Relaxed structures: Pbam Bi2Al4O9(010) on Amm2 BaTiO3(010)

1 cell of Bi2Al4O9(010) on 2 of BaTiO3(010), with [001] along [001]; the film is strained by +3.2% and +0.1% in the plane and −1.4% along its normal. The learned potential PET-MAD placed the film on the substrate, for up to three pairs of terminations. DFT then relaxed up to 6 Å on each side of the interface, with the rest of the substrate held and the rest of the film rigid, and the same atoms of each slab alone.

The interface (20 Al, 14 Ba, 10 Bi, 87 O and 14 Ti atoms), relaxed in r2SCAN+rVV10:
145
Lattice="0 5.6833 0 -7.9432 0 0 0 0 56" pbc="T T F"
O -5.959 1.417 6.822
O -1.988 1.417 6.822
Ba -7.94 0.006 7.882
Ba -3.968 0.006 7.882
O -3.977 3.015 7.979
O -0.005 3.015 7.979
Ti -5.948 2.628 8.065
Ti -1.976 2.628 8.065
O -5.961 4.432 9.365
O -1.989 4.432 9.365
O -5.957 1.513 9.485
O -1.985 1.513 9.485
O -3.975 0.065 10.815
O -0.003 0.065 10.815
Ti -5.951 5.599 10.811
Ti -1.98 5.599 10.811
Ba -7.94 2.854 10.864
Ba -3.969 2.854 10.864
O -5.957 4.354 12.228
O -1.986 4.354 12.228
O -5.957 1.513 12.275
O -1.986 1.513 12.275
Ba -3.972 0.007 13.669
Ba 0 0.007 13.669
Ti -5.957 2.783 13.669
Ti -1.986 2.783 13.669
O -3.972 2.919 13.669
O 0 2.919 13.669
O -5.957 1.513 15.062
O -1.986 1.513 15.062
O -5.957 4.354 15.109
O -1.986 4.354 15.109
O -3.972 0.078 16.503
O 0 0.078 16.503
Ba -3.972 2.849 16.503
Ba 0 2.849 16.503
Ti -5.957 5.625 16.503
Ti -1.986 5.625 16.503
O -5.957 1.513 17.943
O -1.986 1.513 17.943
O -5.957 4.354 17.897
O -1.986 4.354 17.897
Ba -3.972 0.007 19.337
Ba 0 0.007 19.337
Ti -5.957 2.783 19.337
Ti -1.986 2.783 19.337
O -3.972 2.919 19.337
O 0 2.919 19.337
O -5.959 1.511 20.721
O -1.99 1.537 20.712
O -5.961 4.338 20.825
O -1.999 4.358 20.793
O -0.002 0.068 22.119
Ba -3.938 2.865 22.138
Ba -0.034 2.85 22.119
O -4.039 0.076 22.225
Ti -5.931 5.617 22.184
Ti -1.868 5.583 22.246
O -2.031 1.493 23.546
O -5.983 1.565 23.526
O -1.96 4.36 23.583
O -5.928 4.386 23.68
Ti -6.129 2.789 24.793
Ba -3.938 0.012 24.99
Ti -1.955 2.605 24.959
O -7.941 3.046 25.124
O -3.815 3.084 25.121
O -5.812 1.662 26.233
O -1.951 1.431 26.317
Ba -7.703 0.283 27.008
Bi -4.515 2.458 27.858
O -5.59 4.272 28.041
O -5.893 1.23 28.928
Al -5.325 5.337 29.449
O -3.552 5.371 29.834
O -3.639 2.565 30.009
Al -2.691 1.081 30.741
Al -2.662 3.963 30.747
O -6.319 4.896 30.829
O -1.423 5.344 31.049
O -1.516 2.5 31.095
Bi -5.332 2.578 31.81
Al -7.731 5.241 31.816
O -3.671 1.067 32.274
O -3.66 3.941 32.283
O -7.598 1.007 32.873
O -7.673 3.881 32.96
Bi -1.234 2.41 33.248
Al -3.886 5.348 33.353
O -5.549 5.31 33.913
O -5.542 2.485 33.993
Al -6.633 0.99 34.585
Al -6.63 3.95 34.585
O -2.659 5.304 34.587
O -7.726 2.469 35.144
O -7.717 5.314 35.283
Bi -4.051 2.478 35.875
Al -1.454 5.309 35.858
O -5.621 1.047 36.241
O -5.617 3.886 36.25
O -1.649 1.046 36.924
O -1.64 3.883 36.922
Bi -0.08 2.47 37.292
Al -5.429 5.313 37.311
O -3.75 5.313 37.886
O -3.758 2.471 38.022
Al -2.665 0.992 38.578
Al -2.66 3.951 38.58
O -6.638 5.315 38.58
O -1.569 2.474 39.141
O -1.578 5.314 39.279
Bi -5.242 2.468 39.87
Al -7.841 5.312 39.852
O -3.678 1.055 40.244
O -3.671 3.894 40.238
O -7.651 1.056 40.914
O -7.649 3.894 40.921
Bi -1.272 2.465 41.289
Al -3.865 5.312 41.308
O -5.544 5.311 41.883
O -5.537 2.472 42.019
Al -6.633 0.99 42.576
Al -6.63 3.95 42.576
O -2.659 5.304 42.578
O -7.726 2.469 43.136
O -7.727 5.306 43.248
Al -1.444 5.346 43.844
Bi -4.064 2.405 43.875
O -5.597 3.861 44.182
O -5.677 1.019 44.274
O -1.664 1.075 44.92
O -1.668 3.924 44.922
Bi -7.88 2.596 45.309
Al -5.547 5.238 45.31
O -3.807 2.501 46.001
O -3.929 5.341 46.073
O -7.011 4.856 46.196
Al -2.692 1.062 46.431
Al -2.715 3.969 46.443
O -1.798 5.367 47.294
O -1.913 2.549 47.383
Al -0.002 5.309 47.61
O -7.434 1.255 47.986
O -7.759 4.162 48.905
Bi -0.717 2.387 49.153

The strained slab of Pbam Bi2Al4O9(010) alone (20 Al, 10 Bi and 45 O atoms), relaxed in r2SCAN+rVV10:
75
Lattice="0 5.6833 0 -7.9432 0 0 0 0 34.56" pbc="T T F"
Bi -4.581 2.384 6.705
O -5.519 4.138 6.963
O -5.829 1.245 7.833
Al -5.319 5.303 8.24
O -3.432 2.541 8.5
O -3.52 5.359 8.558
Al -2.627 1.051 9.427
Al -2.603 3.962 9.415
O -6.251 4.867 9.661
O -1.506 2.492 9.848
O -1.39 5.332 9.785
Bi -5.367 2.588 10.538
Al -7.713 5.235 10.553
O -3.654 1.067 10.942
O -3.647 3.921 10.938
O -7.591 1.014 11.59
O -7.677 3.863 11.684
Bi -1.255 2.402 11.978
Al -3.872 5.339 12.021
O -5.534 5.302 12.615
O -5.542 2.482 12.686
Al -6.631 0.982 13.288
Al -6.628 3.942 13.288
O -2.657 5.296 13.289
O -7.724 2.461 13.847
O -7.715 5.306 13.986
Bi -4.05 2.47 14.578
Al -1.452 5.301 14.561
O -5.619 1.039 14.943
O -5.615 3.878 14.953
O -1.647 1.038 15.627
O -1.638 3.875 15.625
Bi -0.078 2.462 15.995
Al -5.427 5.305 16.014
O -3.748 5.305 16.588
O -3.756 2.463 16.725
Al -2.663 0.984 17.281
Al -2.658 3.943 17.283
O -6.636 5.307 17.282
O -1.567 2.466 17.844
O -1.576 5.307 17.982
Bi -5.24 2.46 18.573
Al -7.839 5.305 18.555
O -3.676 1.048 18.947
O -3.669 3.886 18.941
O -7.65 1.048 19.617
O -7.647 3.886 19.624
Bi -1.27 2.457 19.991
Al -3.863 5.304 20.011
O -5.542 5.303 20.586
O -5.535 2.464 20.722
Al -6.631 0.982 21.279
Al -6.628 3.942 21.279
O -2.657 5.296 21.281
O -7.724 2.461 21.838
O -7.725 5.298 21.951
Al -1.442 5.339 22.546
Bi -4.062 2.397 22.577
O -5.596 3.853 22.885
O -5.675 1.011 22.977
O -1.662 1.067 23.623
O -1.667 3.917 23.625
Bi -7.878 2.588 24.012
Al -5.546 5.23 24.013
O -3.805 2.493 24.704
O -3.927 5.333 24.775
O -7.009 4.848 24.898
Al -2.69 1.054 25.134
Al -2.713 3.961 25.146
O -1.796 5.359 25.997
O -1.911 2.541 26.085
Al 0 5.301 26.313
O -7.432 1.247 26.689
O -7.757 4.154 27.608
Bi -0.715 2.38 27.855
